Relaxed surfaces of GeNb2Mo4S12 (Pnnm)

Miller indices refer to the conventional cell with roughly a = 5.6 Å, b = 13.5 Å, c = 9.7 Å. A slab's termination, or an adsorbate's site, needn't be the most stable one. Unless it was free, the lattice is the bulk crystal's, which may come from another functional.

A (010) slab (4 Ge, 16 Mo, 8 Nb and 48 S atoms), relaxed in r2SCAN:
76
Lattice="9.7342 0 0 0 11.248 0 0 0 28.3804" pbc="T T F"
Ge 4.867 2.845 7.824
S 3.161 1.833 9.209
S 6.573 1.833 9.209
S 0 1.93 9.24
S 1.638 4.692 9.22
S 8.096 4.692 9.22
S 4.867 4.811 9.216
S 0 7.549 9.243
S 3.201 7.499 9.238
S 6.533 7.499 9.238
S 1.658 10.285 9.25
S 4.867 10.324 9.224
S 8.076 10.285 9.25
Nb 0 0.008 10.772
Mo 3.276 0.001 10.788
Mo 6.459 0.001 10.788
Mo 1.624 2.841 10.783
Nb 4.867 2.832 10.783
Mo 8.11 2.841 10.783
Nb 0 5.634 10.769
Mo 3.219 5.648 10.785
Mo 6.515 5.648 10.785
Mo 1.627 8.427 10.802
Nb 4.867 8.437 10.797
Mo 8.107 8.427 10.802
S 0 1.932 12.337
S 3.235 1.877 12.325
S 6.5 1.877 12.325
S 1.668 4.674 12.349
S 4.867 4.738 12.317
S 8.066 4.674 12.349
S 1.673 10.3 12.34
S 8.062 10.3 12.34
S 0 7.54 12.36
S 3.223 7.485 12.357
S 6.511 7.485 12.357
S 4.867 10.352 12.353
Ge 0 0 14.19
Ge 0 5.624 14.19
S 1.673 0.948 16.04
S 4.867 0.896 16.027
S 8.062 0.948 16.04
S 0 3.708 16.021
S 3.223 3.763 16.024
S 6.511 3.763 16.024
S 1.668 6.574 16.031
S 8.066 6.574 16.031
S 0 9.316 16.043
S 4.867 6.51 16.063
S 3.235 9.371 16.055
S 6.5 9.371 16.055
Mo 3.276 -0.001 17.592
Mo 6.459 -0.001 17.592
Mo 1.627 2.821 17.578
Nb 4.867 2.811 17.584
Mo 8.107 2.821 17.578
Nb 0 5.614 17.612
Mo 3.219 5.6 17.595
Mo 6.515 5.6 17.595
Mo 1.624 8.407 17.597
Nb 4.867 8.416 17.598
Mo 8.11 8.407 17.597
Nb 0 11.24 17.609
S 1.658 0.963 19.131
S 8.076 0.963 19.131
S 0 3.699 19.137
S 3.201 3.749 19.142
S 6.533 3.749 19.142
S 0 9.318 19.141
S 4.867 0.924 19.157
S 4.867 6.437 19.164
S 1.638 6.556 19.16
S 8.096 6.556 19.16
S 3.161 9.415 19.171
S 6.573 9.415 19.171
Ge 4.867 8.403 20.556

A (010) slab (8 Ge, 32 Mo, 16 Nb and 96 S atoms), relaxed in r2SCAN with the first 78 atoms held:
152
Lattice="9.7342 0 0 0 11.248 0 0 0 41.9808" pbc="T T F"
Ge 0 0 14.19
Ge 0 5.624 14.19
S 4.867 0.888 16.036
S 1.666 0.953 16.038
S 8.068 0.953 16.038
S 0 3.705 16.036
S 3.219 3.762 16.032
S 6.515 3.762 16.032
S 4.867 6.512 16.036
S 1.666 6.577 16.038
S 8.068 6.577 16.038
S 0 9.329 16.036
S 3.219 9.386 16.032
S 6.515 9.386 16.032
Mo 1.622 2.805 17.59
Nb 4.867 2.806 17.565
Mo 8.112 2.805 17.59
Nb 0 5.618 17.616
Mo 3.245 5.617 17.59
Mo 6.489 5.617 17.59
Mo 1.622 8.429 17.59
Nb 4.867 8.43 17.565
Mo 8.112 8.429 17.59
Nb 0 11.242 17.616
Mo 3.245 11.241 17.59
Mo 6.489 11.241 17.59
S 1.648 0.95 19.149
S 4.867 0.893 19.145
S 8.086 0.95 19.149
S 0 3.7 19.145
S 3.201 3.765 19.142
S 6.533 3.765 19.142
S 4.867 6.517 19.145
S 1.648 6.574 19.149
S 8.086 6.574 19.149
S 0 9.324 19.145
S 3.201 9.389 19.142
S 6.533 9.389 19.142
Ge 4.867 2.812 20.99
Ge 4.867 8.436 20.99
S 0 1.924 22.836
S 3.201 1.859 22.839
S 6.533 1.859 22.839
S 1.648 4.674 22.832
S 4.867 4.731 22.836
S 8.086 4.674 22.832
S 0 7.548 22.836
S 3.201 7.483 22.839
S 6.533 7.483 22.839
S 1.648 10.298 22.832
S 8.086 10.298 22.832
S 4.867 10.355 22.836
Nb 0 0.006 24.365
Mo 3.245 0.007 24.391
Mo 6.489 0.007 24.391
Mo 1.622 2.819 24.39
Nb 4.867 2.818 24.416
Mo 8.112 2.819 24.39
Nb 0 5.63 24.365
Mo 3.245 5.631 24.391
Mo 6.489 5.631 24.391
Mo 1.622 8.443 24.39
Nb 4.867 8.442 24.416
Mo 8.112 8.443 24.39
S 0 1.919 25.945
S 3.219 1.862 25.949
S 6.515 1.862 25.949
S 1.666 4.671 25.942
S 4.867 4.736 25.945
S 8.068 4.671 25.942
S 0 7.543 25.945
S 3.219 7.486 25.949
S 6.515 7.486 25.949
S 1.666 10.295 25.942
S 8.068 10.295 25.942
S 4.867 10.36 25.945
Ge 0 0 27.791
Ge 0 5.624 27.791
Ge 4.867 2.844 7.824
S 3.161 1.833 9.209
S 6.573 1.833 9.209
S 0 1.931 9.239
S 1.638 4.694 9.22
S 8.096 4.694 9.22
S 4.867 4.811 9.216
S 0 7.548 9.246
S 3.201 7.5 9.24
S 6.533 7.5 9.24
S 4.867 10.324 9.225
S 1.658 10.284 9.251
S 8.076 10.284 9.251
Nb 0 0.009 10.771
Mo 3.276 0.001 10.789
Mo 6.459 0.001 10.789
Mo 1.624 2.842 10.782
Nb 4.867 2.832 10.782
Mo 8.11 2.842 10.782
Nb 0 5.633 10.77
Mo 3.22 5.648 10.786
Mo 6.514 5.648 10.786
Mo 1.627 8.426 10.805
Nb 4.867 8.437 10.798
Mo 8.107 8.426 10.805
S 0 1.933 12.336
S 3.234 1.878 12.325
S 6.5 1.878 12.325
S 1.669 4.674 12.349
S 4.867 4.737 12.317
S 8.065 4.674 12.349
S 1.671 10.301 12.341
S 8.063 10.301 12.341
S 0 7.538 12.364
S 3.223 7.484 12.358
S 6.511 7.484 12.358
S 4.867 10.353 12.354
S 1.671 0.947 29.64
S 4.867 0.895 29.627
S 8.063 0.947 29.64
S 0 3.71 29.617
S 3.223 3.764 29.623
S 6.511 3.764 29.623
S 1.669 6.574 29.632
S 8.065 6.574 29.632
S 0 9.314 29.645
S 4.867 6.511 29.664
S 3.234 9.37 29.656
S 6.5 9.37 29.656
Mo 3.276 -0.001 31.192
Mo 6.459 -0.001 31.192
Mo 1.627 2.822 31.176
Nb 4.867 2.811 31.182
Mo 8.107 2.822 31.176
Nb 0 5.615 31.211
Mo 3.22 5.6 31.195
Mo 6.514 5.6 31.195
Mo 1.624 8.406 31.199
Nb 4.867 8.416 31.198
Mo 8.11 8.406 31.199
Nb 0 11.238 31.21
S 1.658 0.964 32.73
S 8.076 0.964 32.73
S 0 3.699 32.735
S 3.201 3.748 32.741
S 6.533 3.748 32.741
S 0 9.316 32.742
S 4.867 0.924 32.756
S 4.867 6.437 32.765
S 1.638 6.554 32.761
S 8.096 6.554 32.761
S 3.161 9.415 32.771
S 6.573 9.415 32.771
Ge 4.867 8.404 34.156
